Relaxed surfaces of In2Te3O9 (Pnma)

Miller indices refer to the conventional cell with roughly a = 8.1 Å, b = 18.3 Å, c = 5.5 Å. A slab's termination, or an adsorbate's site, needn't be the most stable one. Unless it was free, the lattice is the bulk crystal's, which may come from another functional.

A (100) slab with H added as an adsorbate (HIn8O36Te12, net moment 1 μB), relaxed in r2SCAN with the first 28 atoms held:
57
Lattice="5.4828 0 0 0 18.3342 0 0 0 21.431" pbc="T T F"
O 2.916 4.584 6.081
O 2.821 0.608 6.158
O 2.821 8.559 6.158
Te 1.509 2.068 6.34
Te 1.509 7.099 6.34
Te 1.518 13.751 6.536
O 0.009 11.448 6.673
O 0.009 16.053 6.673
O 0.43 0.597 6.935
O 0.43 8.57 6.935
O 2.703 12.284 6.888
O 2.703 15.217 6.888
In 1.782 10.298 7.134
In 1.782 17.204 7.134
O 5.092 3.075 7.225
O 5.092 6.092 7.225
Te 3.917 4.584 7.616
In 4.127 1.148 7.891
In 4.127 8.02 7.891
O 2.349 2.416 7.99
O 2.349 6.751 7.99
O 0.639 13.751 8.186
O 3.572 10.065 8.319
O 3.572 17.436 8.319
Te 4.672 11.681 8.35
Te 4.672 15.821 8.35
O 0.715 10.699 9.054
O 0.715 16.802 9.054
O 4.776 1.44 9.921
O 4.844 7.689 9.854
Te 0.835 2.441 10.53
Te 0.871 6.671 10.566
O 1.989 8.34 10.577
O 4.973 4.8 10.679
O 1.896 0.821 10.825
O 2.955 15.928 10.899
In 1.383 10.309 11.024
O 3.147 11.648 10.955
Te 1.544 13.739 11.139
In 1.148 17.194 11.079
O 0.203 15.121 11.46
O 0.463 12.254 11.696
O 2.836 3.342 11.773
In 3.763 8.076 11.753
O 2.85 6.168 12.049
O 5.07 9.812 12.008
In 3.708 1.263 12.109
O 4.793 17.544 12.091
O 0.074 2.445 12.233
O 0.085 6.987 12.246
Te 4.04 4.685 12.311
Te 3.887 15.877 12.533
Te 3.977 11.251 12.598
O 2.539 13.94 12.708
O 2.674 9.838 12.801
O 2.236 17.056 13.062
H 1.862 17.003 13.948
